Relaxed structures: Fm-3m RbF(100) on Pmna PdP2O6(210)

4 cells of RbF(100) on 1 of PdP2O6(210), with [011] along [001]; the film is strained by +5.0% and −2.6% in the plane and −0.3% along its normal. The learned potential PET-MAD placed the film on the substrate, for up to three pairs of terminations. DFT then relaxed up to 6 Å on each side of the interface, with the rest of the substrate held and the rest of the film rigid, and the same atoms of each slab alone.

The interface (28 F, 60 O, 20 P, 10 Pd and 28 Rb atoms), relaxed in r2SCAN+rVV10:
146
Lattice="4.148 0 0 0 15.3867 0 0 0 50.4" pbc="T T F"
O 3.645 0.174 6.561
O 2.579 7.865 6.564
O 1.21 1.699 7.736
O 0.873 9.397 7.741
P 0.17 0.472 7.815
P 1.909 8.164 7.82
O 2.873 3.456 8.334
Pd 1.98 5.273 8.412
O 3.355 11.147 8.351
Pd 0.106 12.961 8.419
O 1.133 7.055 8.544
O 0.948 14.748 8.535
P 2.225 2.192 8.851
P 4.006 9.881 8.858
O 3.31 1.06 8.958
O 2.922 8.748 8.96
O 1.461 2.266 10.15
O 2.866 5.66 10.193
O 0.624 9.95 10.157
O 3.357 13.361 10.19
P 2.071 5.676 11.468
O 1.04 6.885 11.462
P 0.002 13.37 11.468
O 1.033 14.577 11.463
O 1.304 4.465 11.897
O 0.77 12.159 11.889
Pd 2.12 2.647 11.992
Pd 4.107 10.338 11.994
O 2.841 0.791 12.174
O 3.381 8.484 12.174
O 3.111 6.07 12.61
P 0 7.276 12.604
O 3.111 13.763 12.61
P 2.074 14.969 12.604
O 2.841 3.107 13.819
O 3.381 10.8 13.819
O 0.767 7.267 13.887
O 1.307 14.96 13.887
P 2.074 3.097 15.102
O 1.037 4.303 15.096
P 0 10.791 15.102
O 1.037 11.997 15.096
O 1.307 1.889 15.533
O 0.767 9.583 15.533
Pd 2.074 0.05 15.669
Pd 0 7.743 15.669
O 3.381 5.903 15.806
O 2.841 13.596 15.806
O 3.111 3.489 16.243
P 0 4.695 16.237
O 3.111 11.182 16.243
P 2.074 12.389 16.237
O 2.841 0.526 17.452
O 0.767 4.686 17.519
O 3.381 8.219 17.452
O 1.307 12.379 17.519
P 2.074 0.516 18.734
O 1.037 1.723 18.728
P 0 8.21 18.734
O 1.037 9.416 18.728
O 0.772 7.002 19.17
O 1.302 14.695 19.171
Pd 0.03 5.15 19.309
Pd 2.046 12.843 19.308
O 3.37 3.327 19.401
O 2.852 11.02 19.4
O 3.11 0.91 19.883
P 4.14 2.13 19.869
O 3.112 8.604 19.883
P 2.083 9.823 19.869
O 3.51 5.565 21.142
O 2.718 13.259 21.14
O 0.737 2.175 21.166
O 1.339 9.868 21.166
O 1.196 6.826 22.329
O 0.884 14.52 22.328
P 0.145 5.635 22.413
P 1.935 13.328 22.412
O 3.256 0.808 22.979
Pd 0.002 2.6 22.993
O 0.87 4.433 22.954
O 2.973 8.501 22.977
Pd 2.078 10.294 22.991
O 1.211 12.126 22.953
O 3.267 6.098 23.542
P 2.206 7.308 23.484
O 2.962 13.791 23.541
P 4.022 15.001 23.484
O 1.544 7.37 24.798
O 0.537 15.061 24.798
F 3.586 2.919 24.862
F 2.648 10.614 24.858
Rb 1.386 4.759 25.968
Rb 0.701 12.452 25.967
Rb 2.388 0.858 26.339
Rb 3.841 8.552 26.339
F 3.455 6.009 26.969
F 2.78 13.703 26.97
F 1.139 1.35 28.948
F 0.954 9.043 28.947
Rb 3.225 3.293 29.303
Rb 3.017 10.987 29.303
Rb 3.07 6.967 29.356
Rb 3.172 14.66 29.355
F 1.13 5.027 29.489
F 0.964 12.72 29.489
Rb 1.047 1.296 32.12
F 3.121 3.22 32.12
Rb 1.047 5.143 32.12
F 3.121 7.066 32.12
Rb 1.047 8.99 32.12
F 3.121 10.913 32.12
Rb 1.047 12.836 32.12
F 3.121 14.76 32.12
F 1.047 1.296 34.904
Rb 3.121 3.22 34.904
F 1.047 5.143 34.904
Rb 3.121 7.066 34.904
F 1.047 8.99 34.904
Rb 3.121 10.913 34.904
F 1.047 12.836 34.904
Rb 3.121 14.76 34.904
Rb 1.047 1.296 37.689
F 3.121 3.22 37.689
Rb 1.047 5.143 37.689
F 3.121 7.066 37.689
Rb 1.047 8.99 37.689
F 3.121 10.913 37.689
Rb 1.047 12.836 37.689
F 3.121 14.76 37.689
F 1.045 1.301 40.5
Rb 3.13 3.229 40.471
F 1.045 5.147 40.5
Rb 3.13 7.075 40.471
F 1.045 8.994 40.5
Rb 3.13 10.922 40.471
F 1.045 12.841 40.5
Rb 3.13 14.769 40.471
F 3.12 3.219 43.208
F 3.12 7.066 43.208
F 3.12 10.912 43.208
F 3.12 14.759 43.208
Rb 1.046 1.297 43.261
Rb 1.046 5.144 43.261
Rb 1.046 8.99 43.261
Rb 1.046 12.837 43.261

The strained slab of Fm-3m RbF(100) alone (28 F and 28 Rb atoms), relaxed in r2SCAN+rVV10:
56
Lattice="4.148 0 0 0 15.3867 0 0 0 30.24" pbc="T T F"
Rb 1.067 1.355 6.762
F 3.141 3.279 6.815
Rb 1.067 5.201 6.762
F 3.141 7.125 6.815
Rb 1.067 9.048 6.762
F 3.141 10.972 6.815
Rb 1.067 12.895 6.762
F 3.141 14.819 6.815
F 1.067 1.356 9.529
F 1.067 5.203 9.529
F 1.067 9.049 9.529
F 1.067 12.896 9.529
Rb 3.141 3.277 9.558
Rb 3.141 7.124 9.558
Rb 3.141 10.971 9.558
Rb 3.141 14.817 9.558
Rb 1.068 1.353 12.337
F 3.142 3.276 12.337
Rb 1.068 5.2 12.337
F 3.142 7.123 12.337
Rb 1.068 9.046 12.337
F 3.142 10.97 12.337
Rb 1.068 12.893 12.337
F 3.142 14.816 12.337
F 1.068 1.353 15.122
Rb 3.142 3.276 15.122
F 1.068 5.2 15.122
Rb 3.142 7.123 15.122
F 1.068 9.046 15.122
Rb 3.142 10.97 15.122
F 1.068 12.893 15.122
Rb 3.142 14.816 15.122
Rb 1.068 1.353 17.906
F 3.142 3.276 17.906
Rb 1.068 5.2 17.906
F 3.142 7.123 17.906
Rb 1.068 9.046 17.906
F 3.142 10.97 17.906
Rb 1.068 12.893 17.906
F 3.142 14.816 17.906
F 1.066 1.357 20.717
Rb 3.151 3.285 20.688
F 1.066 5.204 20.717
Rb 3.151 7.132 20.688
F 1.066 9.05 20.717
Rb 3.151 10.979 20.688
F 1.066 12.897 20.717
Rb 3.151 14.825 20.688
F 3.141 3.275 23.426
F 3.141 7.122 23.426
F 3.141 10.969 23.426
F 3.141 14.816 23.426
Rb 1.067 1.354 23.478
Rb 1.067 5.2 23.478
Rb 1.067 9.047 23.478
Rb 1.067 12.894 23.478
